Relaxed structures: I-42m Cu2CdSnTe4(101) on Pnma GeSe(001)

3 cells of Cu2CdSnTe4(101) on 3 of GeSe(001), with [13-1] along [010]; the film is strained by +0.3% and −4.2% in the plane and +1.8% along its normal. The learned potential PET-MAD placed the film on the substrate, for up to three pairs of terminations. DFT then relaxed up to 6 Å on each side of the interface, with the rest of the substrate held and the rest of the film rigid, and the same atoms of each slab alone.

The interface (12 Cd, 24 Cu, 60 Ge, 60 Se, 12 Sn and 48 Te atoms), relaxed in r2SCAN+rVV10:
216
Lattice="-11.3563 0 0 -3.7854 -10.9043 0 0 0 60.48" pbc="T T F"
Ge -12.302 -10.392 7.236
Ge -8.517 -10.392 7.236
Ge -4.731 -10.392 7.236
Se -8.52 -1.708 8.516
Se -4.735 -1.708 8.516
Se -0.949 -1.708 8.516
Se -14.194 -9.37 8.596
Se -10.409 -9.37 8.596
Se -6.623 -9.37 8.596
Ge -10.413 -6.803 9.061
Ge -6.627 -6.803 9.061
Ge -2.842 -6.803 9.061
Ge -10.414 -1.326 10.196
Ge -6.628 -1.326 10.196
Ge -2.843 -1.326 10.196
Se -12.305 -7.095 10.73
Se -8.52 -7.095 10.73
Se -4.734 -7.095 10.73
Se -10.409 -3.816 10.811
Se -6.623 -3.816 10.811
Se -2.838 -3.816 10.811
Ge -12.302 -9.614 11.382
Ge -8.517 -9.614 11.382
Ge -4.731 -9.614 11.382
Ge -12.301 -4.086 12.506
Ge -8.515 -4.086 12.506
Ge -4.73 -4.086 12.506
Se -14.195 -9.292 13.068
Se -10.41 -9.292 13.068
Se -6.625 -9.292 13.068
Se -8.517 -1.612 13.171
Se -4.732 -1.612 13.171
Se -0.946 -1.612 13.171
Ge -10.41 -6.796 13.651
Ge -6.625 -6.796 13.651
Ge -2.839 -6.796 13.651
Ge -10.41 -1.344 14.874
Ge -6.625 -1.344 14.874
Ge -2.839 -1.344 14.874
Se -12.303 -7.064 15.354
Se -8.517 -7.064 15.354
Se -4.732 -7.064 15.354
Se -10.41 -3.84 15.457
Se -6.625 -3.84 15.457
Se -2.839 -3.84 15.457
Ge -12.303 -9.56 15.937
Ge -8.517 -9.56 15.937
Ge -4.732 -9.56 15.937
Ge -12.303 -4.108 17.159
Ge -8.517 -4.108 17.159
Ge -4.732 -4.108 17.159
Se -14.195 -9.292 17.639
Se -10.41 -9.292 17.639
Se -6.625 -9.292 17.639
Se -8.517 -1.612 17.742
Se -4.732 -1.612 17.742
Se -0.946 -1.612 17.742
Ge -10.41 -6.796 18.222
Ge -6.625 -6.796 18.222
Ge -2.839 -6.796 18.222
Ge -10.41 -1.344 19.445
Ge -6.625 -1.344 19.445
Ge -2.839 -1.344 19.445
Se -12.303 -7.064 19.925
Se -8.517 -7.064 19.925
Se -4.732 -7.064 19.925
Se -10.41 -3.84 20.028
Se -6.625 -3.84 20.028
Se -2.839 -3.84 20.028
Ge -12.303 -9.56 20.508
Ge -8.517 -9.56 20.508
Ge -4.732 -9.56 20.508
Ge -12.303 -4.108 21.73
Ge -8.517 -4.108 21.73
Ge -4.732 -4.108 21.73
Se -14.195 -9.292 22.21
Se -10.41 -9.292 22.21
Se -6.625 -9.292 22.21
Se -8.517 -1.612 22.314
Se -4.732 -1.612 22.314
Se -0.946 -1.612 22.314
Ge -10.41 -6.796 22.793
Ge -6.625 -6.796 22.793
Ge -2.839 -6.796 22.793
Ge -10.41 -1.344 24.016
Ge -6.625 -1.344 24.016
Ge -2.839 -1.344 24.016
Se -12.303 -7.064 24.496
Se -8.517 -7.064 24.496
Se -4.732 -7.064 24.496
Se -10.386 -3.814 24.593
Se -6.65 -3.83 24.566
Se -2.834 -3.823 24.586
Ge -12.281 -9.551 25.146
Ge -8.516 -9.554 25.169
Ge -4.761 -9.555 25.154
Ge -12.308 -4.069 26.3
Ge -8.512 -4.143 26.288
Ge -4.752 -4.128 26.254
Se -14.196 -9.318 26.833
Se -10.402 -9.293 26.877
Se -6.64 -9.289 26.88
Se -4.764 -1.606 26.887
Se -0.886 -1.547 26.879
Se -8.498 -1.653 27.057
Ge -2.927 -6.839 27.301
Ge -10.319 -6.806 27.419
Ge -6.662 -6.791 27.535
Se -2.9 -3.914 28.621
Ge -2.796 -1.363 28.567
Ge -6.57 -1.526 28.716
Ge -10.461 -1.465 28.751
Se -10.408 -4.008 28.933
Se -12.342 -7.194 28.984
Se -6.526 -4.055 29.012
Se -4.692 -7.244 29.115
Se -8.546 -7.208 29.269
Ge -12.452 -4.927 29.805
Ge -4.674 -5.027 30.451
Ge -8.423 -4.956 30.614
Sn -6.484 -9.039 31.766
Te -1.241 -1.888 31.804
Te -12.028 -9.685 31.876
Sn -8.108 -1.749 31.918
Te -6.473 -6.239 32.281
Sn -12.578 -4.543 32.426
Te -5.315 -2.183 32.541
Te -3.409 -9.455 32.782
Te -10.246 -6.038 32.886
Cu -10.499 -8.548 33.61
Cu -5.395 -4.384 33.809
Cu -11.479 -0.849 33.841
Te -8.021 -9.012 34.298
Te -3.041 -5.138 34.476
Te -9.207 -1.737 34.566
Cd -4.531 -0.851 34.867
Cd -9.39 -4.46 35.032
Cd -3.032 -7.9 35.081
Te -1.811 -1.498 35.67
Te -11.85 -8.893 35.762
Te -6.8 -5.285 35.764
Cu -7.092 -7.778 36.394
Cu -1.994 -3.935 36.489
Cu -8.301 -0.4 36.52
Te -4.713 -8.244 37.331
Te -11.022 -4.609 37.331
Te -5.974 -0.975 37.331
Sn -11.114 -7.324 37.9
Sn -6.067 -3.689 37.9
Sn -1.019 -0.054 37.9
Te -8.563 -8.197 38.495
Te -3.515 -4.562 38.495
Te -9.824 -0.927 38.495
Cu -8.812 -10.598 39.331
Cu -3.765 -6.964 39.331
Cu -10.074 -3.329 39.331
Te -12.769 -7.508 40.139
Te -7.722 -3.873 40.139
Te -2.675 -0.238 40.139
Cd -12.89 -10.254 40.711
Cd -7.842 -6.619 40.711
Cd -2.795 -2.984 40.711
Te -5.254 -7.458 41.354
Te -11.563 -3.823 41.354
Te -6.516 -0.188 41.354
Cu -5.521 -9.871 42.152
Cu -11.83 -6.236 42.152
Cu -6.782 -2.601 42.152
Te -14.54 -10.447 42.984
Te -9.492 -6.812 42.984
Te -4.445 -3.177 42.984
Sn -9.584 -9.526 43.553
Sn -4.537 -5.892 43.553
Sn -10.846 -2.257 43.553
Te -7.033 -10.4 44.148
Te -13.342 -6.765 44.148
Te -8.295 -3.13 44.148
Cu -13.592 -9.166 44.984
Cu -8.545 -5.532 44.984
Cu -3.498 -1.897 44.984
Te -11.24 -9.71 45.792
Te -6.193 -6.076 45.792
Te -1.146 -2.441 45.792
Cd -6.313 -8.822 46.364
Cd -12.622 -5.187 46.364
Cd -7.575 -1.552 46.364
Te -3.725 -9.661 47.007
Te -10.034 -6.026 47.007
Te -4.986 -2.391 47.007
Cu -10.3 -8.438 47.805
Cu -5.253 -4.804 47.805
Cu -11.562 -1.169 47.805
Te -7.962 -9.042 48.627
Te -2.915 -5.407 48.627
Te -9.224 -1.772 48.627
Sn -2.949 -8.112 49.206
Sn -9.258 -4.477 49.206
Sn -4.211 -0.842 49.206
Te -11.776 -9.093 49.825
Te -6.728 -5.458 49.825
Te -1.681 -1.824 49.825
Cu -7.199 -7.872 50.791
Cu -2.152 -4.237 50.791
Cu -8.461 -0.603 50.791
Te -4.711 -8.527 51.312
Te -11.021 -4.893 51.312
Te -5.973 -1.258 51.312
Cd -10.152 -7.598 51.582
Cd -5.105 -3.964 51.582
Cd -11.414 -0.329 51.582
Cu -8.708 -10.203 52.348
Cu -3.661 -6.568 52.348
Cu -9.97 -2.933 52.348
Te -8.031 -8.059 53.227
Te -2.984 -4.424 53.227
Te -9.293 -0.79 53.227

The strained slab of I-42m Cu2CdSnTe4(101) alone (12 Cd, 24 Cu, 12 Sn and 48 Te atoms), relaxed in r2SCAN+rVV10:
96
Lattice="-11.3563 0 0 -3.7854 -10.9043 0 0 0 34.56" pbc="T T F"
Te -6.49 -5.841 6.634
Te -11.701 -9.696 6.685
Te -1.599 -2.309 6.757
Sn -12.858 -5.108 6.941
Te -3.55 -9.506 7.35
Te -10.14 -5.913 7.345
Te -4.692 -2.269 7.328
Sn -7.436 -1.359 7.438
Sn -6.149 -8.359 7.504
Cu -10.435 -8.213 8.403
Cu -5.179 -4.587 8.441
Cu -11.603 -0.892 8.451
Te -8.16 -8.96 9.338
Te -2.923 -5.354 9.37
Te -9.392 -1.781 9.381
Cd -9.489 -4.6 9.704
Cd -3.103 -8.114 9.771
Cd -4.369 -0.856 9.759
Te -6.788 -5.192 10.431
Te -1.736 -1.587 10.448
Te -11.844 -8.897 10.477
Cu -7.043 -7.631 11.243
Cu -1.98 -3.982 11.294
Cu -8.307 -0.42 11.263
Te -4.7 -8.285 12.101
Te -11.009 -4.651 12.101
Te -5.962 -1.016 12.101
Sn -11.101 -7.365 12.67
Sn -6.054 -3.73 12.67
Sn -1.007 -0.095 12.67
Te -8.55 -8.238 13.265
Te -3.503 -4.603 13.265
Te -9.812 -0.968 13.265
Cu -8.8 -10.639 14.101
Cu -3.752 -7.005 14.101
Cu -10.062 -3.37 14.101
Te -12.757 -7.549 14.909
Te -7.71 -3.914 14.909
Te -2.663 -0.279 14.909
Cd -12.877 -10.295 15.481
Cd -7.83 -6.66 15.481
Cd -2.783 -3.025 15.481
Te -5.241 -7.499 16.124
Te -11.55 -3.864 16.124
Te -6.503 -0.229 16.124
Cu -5.508 -9.912 16.922
Cu -11.817 -6.277 16.922
Cu -6.77 -2.642 16.922
Te -14.527 -10.488 17.754
Te -9.48 -6.853 17.754
Te -4.433 -3.218 17.754
Sn -9.572 -9.567 18.323
Sn -4.525 -5.933 18.323
Sn -10.834 -2.298 18.323
Te -7.021 -10.441 18.918
Te -13.33 -6.806 18.918
Te -8.283 -3.171 18.918
Cu -13.58 -9.207 19.754
Cu -8.532 -5.572 19.754
Cu -3.485 -1.938 19.754
Te -11.228 -9.751 20.562
Te -6.181 -6.117 20.562
Te -1.133 -2.482 20.562
Cd -6.301 -8.863 21.134
Cd -12.61 -5.228 21.134
Cd -7.563 -1.593 21.134
Te -3.712 -9.701 21.777
Te -10.021 -6.067 21.777
Te -4.974 -2.432 21.777
Cu -10.288 -8.479 22.575
Cu -5.241 -4.845 22.575
Cu -11.55 -1.21 22.575
Te -7.95 -9.083 23.397
Te -2.902 -5.448 23.397
Te -9.211 -1.813 23.397
Sn -2.937 -8.153 23.976
Sn -9.246 -4.518 23.976
Sn -4.199 -0.883 23.976
Te -11.763 -9.134 24.594
Te -6.716 -5.499 24.594
Te -1.669 -1.865 24.594
Cu -7.187 -7.913 25.561
Cu -2.139 -4.278 25.561
Cu -8.448 -0.643 25.561
Te -4.699 -8.568 26.082
Te -11.008 -4.934 26.082
Te -5.961 -1.299 26.082
Cd -10.139 -7.639 26.352
Cd -5.092 -4.005 26.352
Cd -11.401 -0.37 26.352
Cu -8.696 -10.244 27.118
Cu -3.648 -6.609 27.118
Cu -9.957 -2.974 27.118
Te -8.019 -8.1 27.997
Te -2.971 -4.465 27.997
Te -9.28 -0.831 27.997

The interface (12 Cd, 24 Cu, 60 Ge, 60 Se, 12 Sn and 48 Te atoms), relaxed in r2SCAN+rVV10:
216
Lattice="-11.3563 0 0 -3.7854 -10.9043 0 0 0 60.48" pbc="T T F"
Ge -12.302 -10.392 7.449
Ge -8.517 -10.392 7.449
Ge -4.731 -10.392 7.449
Se -8.52 -1.708 8.729
Se -4.735 -1.708 8.729
Se -0.949 -1.708 8.729
Se -14.194 -9.37 8.809
Se -10.409 -9.37 8.809
Se -6.623 -9.37 8.809
Ge -10.413 -6.803 9.274
Ge -6.627 -6.803 9.274
Ge -2.842 -6.803 9.274
Ge -10.414 -1.326 10.409
Ge -6.628 -1.326 10.409
Ge -2.843 -1.326 10.409
Se -12.305 -7.095 10.943
Se -8.52 -7.095 10.943
Se -4.734 -7.095 10.943
Se -10.409 -3.816 11.024
Se -6.623 -3.816 11.024
Se -2.838 -3.816 11.024
Ge -12.302 -9.614 11.595
Ge -8.517 -9.614 11.595
Ge -4.731 -9.614 11.595
Ge -12.301 -4.086 12.719
Ge -8.515 -4.086 12.719
Ge -4.73 -4.086 12.719
Se -14.195 -9.292 13.281
Se -10.41 -9.292 13.281
Se -6.625 -9.292 13.281
Se -8.517 -1.612 13.384
Se -4.732 -1.612 13.384
Se -0.946 -1.612 13.384
Ge -10.41 -6.796 13.864
Ge -6.625 -6.796 13.864
Ge -2.839 -6.796 13.864
Ge -10.41 -1.344 15.087
Ge -6.625 -1.344 15.087
Ge -2.839 -1.344 15.087
Se -12.303 -7.064 15.566
Se -8.517 -7.064 15.566
Se -4.732 -7.064 15.566
Se -10.41 -3.84 15.67
Se -6.625 -3.84 15.67
Se -2.839 -3.84 15.67
Ge -12.303 -9.56 16.15
Ge -8.517 -9.56 16.15
Ge -4.732 -9.56 16.15
Ge -12.303 -4.108 17.372
Ge -8.517 -4.108 17.372
Ge -4.732 -4.108 17.372
Se -14.195 -9.292 17.852
Se -10.41 -9.292 17.852
Se -6.625 -9.292 17.852
Se -8.517 -1.612 17.955
Se -4.732 -1.612 17.955
Se -0.946 -1.612 17.955
Ge -10.41 -6.796 18.435
Ge -6.625 -6.796 18.435
Ge -2.839 -6.796 18.435
Ge -10.41 -1.344 19.658
Ge -6.625 -1.344 19.658
Ge -2.839 -1.344 19.658
Se -12.303 -7.064 20.138
Se -8.517 -7.064 20.138
Se -4.732 -7.064 20.138
Se -10.41 -3.84 20.241
Se -6.625 -3.84 20.241
Se -2.839 -3.84 20.241
Ge -12.303 -9.56 20.721
Ge -8.517 -9.56 20.721
Ge -4.732 -9.56 20.721
Ge -12.303 -4.108 21.943
Ge -8.517 -4.108 21.943
Ge -4.732 -4.108 21.943
Se -14.195 -9.292 22.423
Se -10.41 -9.292 22.423
Se -6.625 -9.292 22.423
Se -8.517 -1.612 22.526
Se -4.732 -1.612 22.526
Se -0.946 -1.612 22.526
Ge -10.41 -6.796 23.006
Ge -6.625 -6.796 23.006
Ge -2.839 -6.796 23.006
Ge -10.41 -1.344 24.229
Ge -6.625 -1.344 24.229
Ge -2.839 -1.344 24.229
Se -12.303 -7.064 24.709
Se -8.517 -7.064 24.709
Se -4.732 -7.064 24.709
Se -6.608 -3.855 24.807
Se -10.416 -3.84 24.76
Se -2.809 -3.831 24.774
Ge -4.764 -9.551 25.341
Ge -12.267 -9.531 25.401
Ge -8.567 -9.528 25.403
Ge -12.288 -4.173 26.464
Ge -8.521 -4.165 26.455
Ge -4.715 -4.121 26.494
Se -14.219 -9.323 27.038
Se -8.504 -1.64 27.027
Se -6.655 -9.284 27.071
Se -10.413 -9.202 27.141
Se -4.678 -1.581 27.052
Se -0.934 -1.636 27.161
Ge -6.675 -6.78 27.575
Ge -2.771 -6.865 27.713
Ge -10.558 -6.739 27.97
Ge -10.331 -1.293 28.748
Ge -6.585 -1.424 28.752
Ge -2.874 -1.355 28.826
Se -6.607 -3.966 28.862
Se -4.772 -7.207 29.228
Se -2.757 -3.932 29.239
Se -8.436 -7.102 29.448
Se -10.448 -3.873 29.442
Se -12.463 -7.455 29.537
Ge -4.826 -4.928 30.29
Ge -8.461 -4.885 30.685
Ge -12.363 -3.912 31.047
Cu -12.686 -6.232 31.557
Te -3.535 -10.088 31.694
Te -5.348 -2.04 32.008
Cu -7.536 -3.219 32.225
Te -10.297 -6.237 32.414
Cu -5.682 -9.807 32.736
Cd -0.662 -1.638 32.651
Cd -5.291 -4.699 33.002
Cd -10.335 -8.827 33.244
Te -3.057 -6.446 33.444
Te -7.91 -10.082 33.723
Te -9.497 -2.743 33.682
Cu -3.396 -9.029 34.031
Cu -4.46 -1.692 34.36
Cu -9.497 -5.132 34.526
Te -12.3 -9.364 35.121
Te -7.074 -5.643 35.076
Te -2.069 -2.162 35.105
Sn -2.154 -4.899 35.652
Sn -8.455 -1.186 35.71
Sn -7.112 -8.355 35.762
Te -4.603 -9.391 36.289
Te -11.006 -5.774 36.423
Te -5.934 -2.11 36.359
Cu -11.174 -8.171 37.144
Cu -6.127 -4.536 37.144
Cu -1.079 -0.901 37.144
Te -8.822 -8.715 37.952
Te -3.775 -5.08 37.952
Te -10.084 -1.445 37.952
Cd -3.895 -7.826 38.524
Cd -10.204 -4.191 38.524
Cd -5.157 -0.556 38.524
Te -12.663 -8.665 39.167
Te -7.616 -5.03 39.167
Te -2.568 -1.395 39.167
Cu -7.882 -7.443 39.965
Cu -2.835 -3.808 39.965
Cu -9.144 -0.173 39.965
Te -5.545 -8.019 40.797
Te -11.854 -4.384 40.797
Te -6.807 -0.75 40.797
Sn -5.637 -10.733 41.366
Sn -11.946 -7.098 41.366
Sn -6.899 -3.464 41.366
Te -9.395 -7.972 41.961
Te -4.348 -4.337 41.961
Te -10.657 -0.702 41.961
Cu -9.645 -10.373 42.797
Cu -4.598 -6.738 42.797
Cu -10.906 -3.104 42.797
Te -13.602 -7.282 43.605
Te -8.555 -3.648 43.605
Te -3.507 -0.013 43.605
Cd -13.722 -10.028 44.177
Cd -8.675 -6.394 44.177
Cd -3.628 -2.759 44.177
Te -11.134 -10.867 44.82
Te -6.086 -7.233 44.82
Te -12.395 -3.598 44.82
Cu -6.353 -9.645 45.618
Cu -12.662 -6.011 45.618
Cu -7.615 -2.376 45.618
Te -4.016 -10.222 46.45
Te -10.325 -6.587 46.45
Te -5.278 -2.952 46.45
Sn -10.417 -9.301 47.019
Sn -5.37 -5.666 47.019
Sn -11.679 -2.032 47.019
Te -7.866 -10.174 47.614
Te -2.819 -6.54 47.614
Te -9.128 -2.905 47.614
Cu -14.359 -8.961 48.453
Cu -9.312 -5.326 48.453
Cu -4.265 -1.691 48.453
Te -11.997 -9.541 49.278
Te -6.95 -5.906 49.278
Te -1.902 -2.271 49.278
Cd -7.225 -8.657 49.931
Cd -2.178 -5.023 49.931
Cd -8.486 -1.388 49.931
Te -4.597 -9.57 50.37
Te -10.906 -5.935 50.37
Te -5.859 -2.301 50.37
Cu -10.9 -8.337 51.303
Cu -5.853 -4.702 51.303
Cu -0.806 -1.067 51.303
Te -8.583 -8.612 52.423
Sn -3.606 -7.867 52.368
Te -3.536 -4.977 52.423
Sn -9.915 -4.232 52.368
Te -9.845 -1.342 52.423
Sn -4.867 -0.597 52.368
Te -12.651 -9.208 53.016
Te -7.603 -5.574 53.016
Te -2.556 -1.939 53.016

The strained slab of I-42m Cu2CdSnTe4(101) alone (12 Cd, 24 Cu, 12 Sn and 48 Te atoms), relaxed in r2SCAN+rVV10:
96
Lattice="-11.3563 0 0 -3.7854 -10.9043 0 0 0 34.56" pbc="T T F"
Te -3.654 -9.822 6.625
Te -9.963 -6.188 6.625
Te -4.916 -2.553 6.625
Cu -5.868 -9.787 7.577
Cu -12.177 -6.152 7.577
Cu -7.13 -2.518 7.577
Cd -10.327 -8.366 8.211
Cd -5.28 -4.731 8.211
Cd -11.589 -1.097 8.211
Te -8.082 -10.114 8.565
Te -3.034 -6.479 8.565
Te -9.344 -2.845 8.565
Cu -3.302 -9.062 9.053
Cu -9.611 -5.427 9.054
Cu -4.563 -1.792 9.054
Te -12.222 -9.41 10.029
Te -7.175 -5.775 10.029
Te -2.128 -2.14 10.029
Sn -7.132 -8.511 10.644
Sn -2.085 -4.877 10.644
Sn -8.394 -1.242 10.644
Te -4.601 -9.441 11.228
Te -10.91 -5.807 11.228
Te -5.863 -2.172 11.228
Cu -11.157 -8.215 12.057
Cu -6.11 -4.58 12.057
Cu -1.063 -0.945 12.057
Te -8.806 -8.759 12.865
Te -3.758 -5.124 12.865
Te -10.067 -1.49 12.865
Cd -3.879 -7.87 13.437
Cd -10.188 -4.236 13.437
Cd -5.14 -0.601 13.437
Te -12.646 -8.709 14.08
Te -7.599 -5.074 14.08
Te -2.552 -1.44 14.08
Cu -7.866 -7.487 14.878
Cu -2.818 -3.853 14.878
Cu -9.128 -0.218 14.878
Te -5.529 -8.063 15.71
Te -11.838 -4.429 15.71
Te -6.79 -0.794 15.71
Sn -5.621 -10.778 16.279
Sn -11.93 -7.143 16.279
Sn -6.882 -3.508 16.279
Te -9.379 -8.016 16.874
Te -4.331 -4.381 16.874
Te -10.64 -0.747 16.874
Cu -9.628 -10.418 17.71
Cu -4.581 -6.783 17.71
Cu -10.89 -3.148 17.71
Te -13.585 -7.327 18.518
Te -8.538 -3.692 18.518
Te -3.491 -0.057 18.518
Cd -13.706 -10.073 19.09
Cd -8.658 -6.438 19.09
Cd -3.611 -2.803 19.09
Te -6.07 -7.277 19.733
Te -12.379 -3.642 19.733
Te -7.332 -0.008 19.733
Cu -6.336 -9.69 20.531
Cu -12.646 -6.055 20.531
Cu -7.598 -2.42 20.531
Te -3.999 -10.266 21.363
Te -10.308 -6.631 21.363
Te -5.261 -2.997 21.363
Sn -10.4 -9.345 21.932
Sn -5.353 -5.711 21.932
Sn -11.662 -2.076 21.932
Te -7.849 -10.219 22.527
Te -2.802 -6.584 22.527
Te -9.111 -2.949 22.527
Cu -14.343 -9.005 23.366
Cu -9.295 -5.37 23.366
Cu -4.248 -1.736 23.366
Te -11.98 -9.585 24.191
Te -6.933 -5.951 24.191
Te -1.886 -2.316 24.191
Cd -7.208 -8.702 24.844
Cd -2.161 -5.067 24.844
Cd -8.47 -1.432 24.844
Te -4.58 -9.614 25.283
Te -10.889 -5.98 25.283
Te -5.842 -2.345 25.283
Cu -10.884 -8.381 26.216
Cu -5.836 -4.747 26.216
Cu -0.789 -1.112 26.216
Te -8.567 -8.656 27.336
Sn -3.589 -7.911 27.281
Te -3.519 -5.021 27.336
Sn -9.898 -4.276 27.281
Te -9.829 -1.387 27.336
Sn -4.851 -0.641 27.281
Te -12.634 -9.253 27.93
Te -7.587 -5.618 27.93
Te -2.539 -1.983 27.93
